Relaxed surfaces of SnAs7 (R-3m)

Miller indices refer to the conventional cell with roughly a = 7.7 Å, c = 21.5 Å. A slab's termination, or an adsorbate's site, needn't be the most stable one. Unless it was free, the lattice is the bulk crystal's, which may come from another functional.

A (02-21) slab (56 As and 8 Sn atoms), relaxed in r2SCAN+rVV10 with the first 24 atoms held:
64
Lattice="7.6046 0 0 -3.8023 14.7704 0 0 0 28.1842" pbc="T T F"
Sn 0 0.153 12.042
As 1.969 7.347 11.974
As 5.635 7.347 11.974
As 0 14.715 12.091
As 3.802 5.972 12.837
Sn 0 5.764 12.886
As -1.833 13.34 12.954
As 1.833 13.34 12.954
As 1.889 3.411 13.635
As 5.716 3.411 13.635
As 3.802 10.793 13.656
As 0 10.867 13.653
As 3.802 1.945 14.532
As 0 2.02 14.528
As -1.914 9.402 14.55
As 1.914 9.402 14.55
As -1.833 14.243 15.23
As 1.833 14.243 15.23
As 0 6.84 15.347
Sn 3.802 7.049 15.299
Sn 3.802 12.659 16.142
As 0 12.868 16.093
As 1.833 5.465 16.21
As 5.772 5.465 16.21
As 0 12.745 7.412
As 3.802 12.889 7.441
As -1.933 11.263 7.953
As 1.933 11.263 7.953
As 1.827 1.361 8.705
As 5.778 1.361 8.705
Sn 0 8.484 8.809
As 3.802 8.317 8.854
As 3.802 14.613 9.301
Sn 0 14.506 9.408
As 1.996 6.842 9.566
As 5.608 6.842 9.566
As 3.802 4.153 10.413
As -1.963 11.516 10.401
As 1.963 11.516 10.401
As 0 4.187 10.496
As 1.876 2.645 11.012
As 5.729 2.645 11.012
As 3.802 9.859 10.96
As 0 10.096 11.078
As 3.802 2.716 17.106
As 0 2.954 17.224
As -1.927 10.168 17.172
As 1.927 10.168 17.172
As 3.802 8.626 17.688
As 1.839 1.297 17.783
As 5.765 1.297 17.783
As 0 8.66 17.771
As 1.806 5.97 18.618
As 5.799 5.97 18.618
Sn 0 13.077 18.777
As 3.802 12.97 18.884
As 0 4.496 19.33
Sn 3.802 4.328 19.375
As -1.976 11.452 19.479
As 1.976 11.452 19.479
As 1.87 1.549 20.231
As 5.735 1.549 20.231
As 3.802 14.694 20.743
As 3.802 0.067 20.772

A (01-18) slab (70 As and 10 Sn atoms), relaxed in r2SCAN+rVV10 with the first 26 atoms held:
80
Lattice="7.6046 0 0 0 19.02 0 0 0 26.38" pbc="T T F"
As 3.802 9.589 10.925
As 1.969 1.591 11.636
As 5.635 1.591 11.636
As 1.914 11.073 11.654
As 5.691 11.073 11.654
As 1.889 6.529 12.197
As 5.716 6.529 12.197
As 1.833 16.011 12.215
As 5.772 16.011 12.215
As 0 8.013 12.926
As 0 17.461 12.946
As 3.802 8.054 12.988
Sn 3.802 17.611 13.1
Sn 3.802 12.931 13.28
As 3.802 3.467 13.392
As 0 13.08 13.434
As 0 3.508 13.454
As 1.889 4.992 14.182
As 5.716 4.992 14.182
As 1.833 14.53 14.165
As 5.772 14.53 14.165
As 1.914 0.448 14.726
As 5.691 0.448 14.726
As 1.969 9.93 14.744
As 5.635 9.93 14.744
As 3.802 1.932 15.455
As 1.769 9.127 7.347
As 5.836 9.127 7.347
As 1.931 18.436 7.356
As 5.674 18.436 7.356
As 0 0.786 8.132
As 3.802 0.846 8.214
Sn 3.802 5.979 8.192
As 0 10.595 8.184
Sn 3.802 10.559 8.29
As 0 15.445 8.471
As 3.802 15.471 8.515
As 0 6.195 8.552
As 1.87 7.578 9.281
As 5.735 7.578 9.281
As 1.874 16.897 9.284
As 5.73 16.897 9.284
As 1.973 3.11 9.738
As 5.631 3.11 9.738
As 1.935 12.62 9.714
As 5.67 12.62 9.714
As 3.802 4.538 10.516
As 3.802 14.044 10.523
As 0 14.074 10.546
As 0 9.667 10.603
Sn 0 4.6 10.708
Sn 0 0.038 10.761
As 3.802 0.182 10.789
As 3.802 11.34 15.591
Sn 0 11.483 15.619
Sn 0 6.922 15.672
As 0 1.855 15.777
As 0 16.467 15.834
As 3.802 6.983 15.864
As 3.802 16.498 15.857
As 1.973 8.412 16.642
As 5.631 8.412 16.642
As 1.935 17.921 16.666
As 5.67 17.921 16.666
As 1.87 3.943 17.099
As 5.735 3.943 17.099
As 1.874 13.645 17.096
As 5.73 13.645 17.096
As 0 5.327 17.828
As 0 15.097 17.909
As 3.802 15.07 17.865
Sn 3.802 0.963 18.09
As 0 0.926 18.196
Sn 3.802 5.542 18.188
As 0 10.735 18.248
As 3.802 10.675 18.166
As 1.769 2.395 19.032
As 5.836 2.395 19.032
As 1.931 12.106 19.024
As 5.674 12.106 19.024

A (0001) slab (28 As and 4 Sn atoms), relaxed in r2SCAN+rVV10 with the first 16 atoms held:
32
Lattice="7.6046 0 0 -3.8023 6.5858 0 0 0 26.7443" pbc="T T F"
As 3.802 2.195 10.912
As 0 2.21 10.985
As -1.889 5.481 10.985
As 1.889 5.481 10.985
As -1.889 3.3 12.228
As 1.889 3.3 12.228
As 0 6.571 12.228
As 0 0 12.301
Sn 0 4.391 14.443
As 1.833 1.058 14.642
As 5.772 1.058 14.642
As 3.802 4.469 14.642
As 0 2.116 15.874
As -1.969 5.528 15.874
As 1.969 5.528 15.874
Sn 3.802 2.195 16.073
Sn 0 0 7.078
As 3.802 0.126 7.422
As 2.011 3.23 7.422
As 5.594 3.23 7.422
As 1.938 1.119 8.662
As 5.667 1.119 8.662
As 3.802 4.348 8.662
Sn 0 4.391 8.719
As 0 0 18.296
As 3.802 0.022 18.334
As 1.921 3.282 18.334
As 5.684 3.282 18.334
As 1.9 1.097 19.617
As 5.705 1.097 19.617
As 0 4.391 19.613
As 3.802 4.392 19.617

A (01-12) slab (28 As and 4 Sn atoms), relaxed in r2SCAN+rVV10 with the first 16 atoms held:
32
Lattice="7.6046 0 0 0 8.5213 0 0 0 23.0222" pbc="T T F"
As 1.889 0.838 9.944
As 5.716 0.838 9.944
As 1.969 5.111 9.913
As 5.635 5.111 9.913
Sn 0 3.298 10.15
As 3.802 3.51 10.186
As 0 7.732 10.238
As 3.802 7.662 10.213
As 0 3.353 12.837
As 0 7.722 12.81
As 3.802 7.652 12.784
Sn 3.802 3.564 12.872
As 1.833 1.752 13.109
As 5.772 1.752 13.109
As 1.914 6.025 13.079
As 5.691 6.025 13.079
As 0 2.771 7.419
As 1.902 1.201 7.481
As 5.703 1.201 7.481
As 3.802 2.83 7.509
As 2.027 5.445 7.495
As 5.577 5.445 7.495
As 3.802 7.101 7.517
Sn 0 7.202 7.522
As 1.775 1.418 15.528
As 5.83 1.418 15.528
As 0 4.033 15.513
As 1.9 5.662 15.541
As 5.704 5.662 15.541
Sn 3.802 8.182 15.5
As 0 8.283 15.505
As 3.802 4.092 15.603

A (01-15) slab (42 As and 6 Sn atoms), relaxed in r2SCAN+rVV10 with the first 24 atoms held:
48
Lattice="7.6046 0 0 3.8023 13.1839 0 0 0 25.6207" pbc="T T F"
As 3.802 0.591 10.701
As 7.605 0.643 10.754
As 5.635 7.194 10.788
As 9.574 7.194 10.788
As 1.889 2.24 11.184
As 5.716 2.24 11.184
As 3.802 8.757 11.227
Sn 7.605 8.933 11.35
Sn 7.605 4.375 12.425
As 3.802 4.55 12.547
As 5.716 11.068 12.59
As 9.493 11.068 12.59
As 1.969 6.114 12.986
As 5.635 6.114 12.986
As 7.605 12.664 13.02
As 3.802 12.717 13.073
As 3.802 8.292 14.349
As 1.833 1.711 14.436
As 5.772 1.711 14.436
As 7.605 8.344 14.402
As 5.716 9.94 14.833
As 9.493 9.94 14.833
As 7.605 3.274 14.876
Sn 3.802 3.45 14.998
As 5.835 12.806 7.376
As 9.374 12.806 7.376
As 3.802 1.13 8.063
Sn 7.605 1.213 8.05
Sn 3.802 9.708 8.665
As 7.605 10.024 8.91
As 1.893 3.539 9.07
As 5.711 3.539 9.07
As 5.728 11.488 9.444
As 9.481 11.488 9.444
As 3.802 5.044 9.645
As 7.605 5.003 9.634
Sn 7.605 12.144 15.737
As 3.802 12.122 15.839
As 1.915 5.797 16.113
As 5.689 5.797 16.113
As 1.761 0.456 16.542
As 5.843 0.456 16.542
As 3.802 7.355 16.65
As 7.605 7.345 16.672
As 7.605 3.045 17.596
As 3.802 3.081 17.713
As 1.866 4.557 18.255
As 5.739 4.557 18.255

A (21-34) slab (70 As and 10 Sn atoms), relaxed in r2SCAN+rVV10 with the first 24 atoms held:
80
Lattice="8.5213 0 0 -1.7348 18.9408 0 0 0 25.3921" pbc="T T F"
As 4.29 2.284 11.43
As -0.838 11.735 11.445
As 3.411 11.781 11.372
As 0.017 2.201 11.454
As 7.625 7.206 11.681
As 2.497 16.656 11.696
As 6.769 16.739 11.672
As 3.376 7.159 11.754
As 1.775 5.525 12.627
As 5.927 5.509 12.606
As 0.87 14.964 12.585
Sn 5.223 10.341 12.737
Sn 4.957 15.017 12.656
As 1.618 0.892 12.765
As 5.987 0.908 12.786
As 0.789 10.394 12.807
As 6.804 18.199 13.638
As 3.411 8.619 13.72
As 7.683 8.702 13.696
As 2.555 18.152 13.711
As 3.376 4.216 13.938
As 2.497 13.623 13.947
As 7.625 4.133 13.962
As 6.769 13.577 14.02
As 0.106 4.023 7.081
As 4.407 3.814 7.308
As 2.949 13.696 7.269
As 6.463 14.816 7.354
Sn 4.723 16.983 7.809
As 1.59 7.235 8.013
As 5.126 12.938 8.135
As 2.556 2.486 8.151
Sn 6.782 2.637 8.306
As 1.558 11.949 8.28
As 6.321 6.89 8.374
As 0.81 16.663 8.371
As 0.063 5.638 8.877
As 2.84 15.413 9.019
As 4.421 5.472 9.158
As 3.256 10.507 9.287
As 4.162 0.84 9.428
As -0.82 15.113 9.425
As 8.431 0.746 9.466
As -0.785 10.133 9.525
Sn 1.551 8.679 10.191
As 6.078 8.499 10.282
As 5.141 18.036 10.314
Sn 1.776 3.935 10.409
As 0.813 13.377 10.371
As 0.835 18.155 10.381
As 5.887 3.992 10.603
As 5.173 13.261 10.596
As 6.028 2.425 14.789
As 5.006 12.096 14.796
Sn 1.617 2.482 14.983
As 0.824 7.203 15.011
As 0.846 11.981 15.021
As 5.039 7.322 15.079
As 4.102 16.859 15.11
Sn 0.107 16.679 15.201
As 3.484 5.671 15.926
As 2.444 15.225 15.867
As 7.753 5.577 15.964
As 2.478 10.245 15.967
As 6.924 14.851 16.105
As 7.494 0.945 16.234
As 7.34 9.945 16.373
As 3.33 0.779 16.515
As 0.849 8.695 17.021
As 3.859 18.468 17.018
Sn 5.132 3.78 17.086
As 0.101 13.409 17.112
As 0.837 3.932 17.241
As 5.054 12.42 17.257
As 0.069 18.123 17.379
Sn 5.457 8.375 17.583
As 3.717 10.542 18.038
As 7.508 2.603 18.084
As 7.231 11.662 18.123
As 3.288 2.394 18.311

A (01-15) slab (42 As and 6 Sn atoms), relaxed in r2SCAN+rVV10 with the first 16 atoms held:
48
Lattice="7.6046 0 0 3.8023 13.1839 0 0 0 24.1494" pbc="T T F"
Sn 3.802 2.157 10.788
As 7.605 2.333 10.91
As 5.691 8.85 10.953
As 9.518 8.85 10.953
As 1.833 3.896 11.35
As 5.772 3.896 11.35
As 3.802 10.446 11.384
As 7.605 10.499 11.437
As 7.605 6.074 12.712
As 3.802 6.126 12.765
As 5.772 12.677 12.8
As 9.437 12.677 12.8
As 3.802 1.056 13.239
As 5.691 7.723 13.196
As 9.518 7.723 13.196
Sn 7.605 1.232 13.361
Sn 7.605 7.836 7.217
As 3.802 8.105 7.547
As 1.866 1.066 7.599
As 5.739 1.066 7.599
As 3.802 2.57 8.035
As 7.605 2.607 8.179
As 5.676 9.377 8.378
As 9.533 9.377 8.378
As 1.821 4.988 9.159
As 5.784 4.988 9.159
As 3.802 11.57 9.168
As 7.605 11.619 9.22
As 7.605 6.54 9.597
Sn 3.802 6.643 9.798
As 5.711 13.119 9.796
As 9.498 13.119 9.796
As 1.893 3.453 14.353
As 5.711 3.453 14.353
Sn 3.802 9.929 14.352
As 7.605 10.033 14.553
As 7.605 4.953 14.929
As 3.802 5.002 14.982
As 5.784 11.584 14.99
As 9.426 11.584 14.99
As 5.676 7.195 15.771
As 9.533 7.195 15.771
As 3.802 0.782 15.97
As 7.605 0.818 16.114
As 1.936 2.322 16.55
As 5.668 2.322 16.55
As 3.802 8.467 16.603
Sn 7.605 8.736 16.932

A (13-44) slab (84 As and 12 Sn atoms), relaxed in r2SCAN+rVV10 with the first 40 atoms held:
96
Lattice="11.4211 0 0 -2.5887 18.4819 0 0 0 26.5673" pbc="T T F"
As 6.297 3.939 11.436
As 0.632 3.98 11.455
As -0.698 13.281 11.482
Sn 4.936 13.365 11.52
As 3.173 4.346 11.62
Sn 8.96 4.261 11.582
As 1.842 13.646 11.647
As 7.599 13.688 11.666
As 3.856 1.334 12.271
As 9.538 1.297 12.316
As 8.244 10.527 12.338
As 6.271 1.705 12.439
As 2.562 10.519 12.396
As 0.589 1.697 12.496
As -0.706 10.927 12.519
As 4.976 10.89 12.563
As 5.66 7.878 13.215
As -1.355 17.018 13.169
As 4.401 17.059 13.188
Sn -0.128 7.962 13.253
Sn 1.308 17.341 13.315
As 8.2 8.244 13.38
As 2.536 8.285 13.398
As 6.942 17.425 13.353
As 1.886 14.376 14.048
As 7.625 14.414 14.004
As 3.18 5.125 14.071
As 8.919 5.116 14.129
As -1.381 14.784 14.171
As 4.358 14.776 14.229
As -0.087 5.487 14.296
As 5.652 5.525 14.252
As 0.596 2.475 14.947
As 5.002 11.615 14.902
As -0.662 11.657 14.92
Sn 6.23 2.56 14.985
Sn 7.666 11.938 15.047
As 3.137 2.841 15.112
As 8.893 2.882 15.131
As 1.878 12.022 15.085
As 5.637 8.267 7.102
As 8.963 8.318 7.216
As 0 8.407 7.31
As 3.257 8.484 7.266
As 0.456 6.026 8.042
As 8.815 5.982 8.013
As 2.888 6.178 7.981
Sn 6.184 5.842 8.224
As 5.946 3.298 9.042
As 9.35 3 9.1
As 0.328 3.204 9.092
As 3.547 3.19 9.142
As 6.036 9.159 9.365
As 8.483 9.226 9.519
As 0.168 9.334 9.594
As 9.193 0.653 9.922
As 3.625 0.863 9.876
Sn 2.799 9.36 9.876
As 6.774 0.384 10.024
Sn 0.988 0.561 10.03
As 9.006 6.778 10.353
As 3.282 6.654 10.46
As 0.039 7.047 10.514
As 5.708 6.988 10.614
As -1.671 16.447 10.807
As 4.17 16.507 10.793
As 1.76 16.024 10.867
As 7.366 16.136 10.978
As 5.235 9.167 15.589
As -0.579 9.279 15.7
As 8.431 8.796 15.774
As 2.851 8.856 15.76
As 6.894 18.315 15.953
As 0.487 0.167 16.108
As 1.142 18.256 16.053
As 6.185 0.043 16.215
Sn 2.781 6.26 16.537
As 8.416 6.438 16.543
As 5.997 6.168 16.645
As 0.145 5.958 16.691
Sn -1.619 15.943 16.691
As 1.012 15.969 16.974
As 4.119 16.077 17.048
As 6.565 16.144 17.202
As 0.222 3.631 17.425
As 9.244 3.523 17.526
As 3.441 3.617 17.475
As 5.84 3.822 17.467
Sn 9.007 0.979 18.343
As 3.313 0.796 18.526
As 0.881 0.643 18.587
As 6.375 0.839 18.555
As -2.077 16.819 19.302
As 1.18 16.896 19.257
As 3.638 16.985 19.351
As 6.965 17.036 19.466
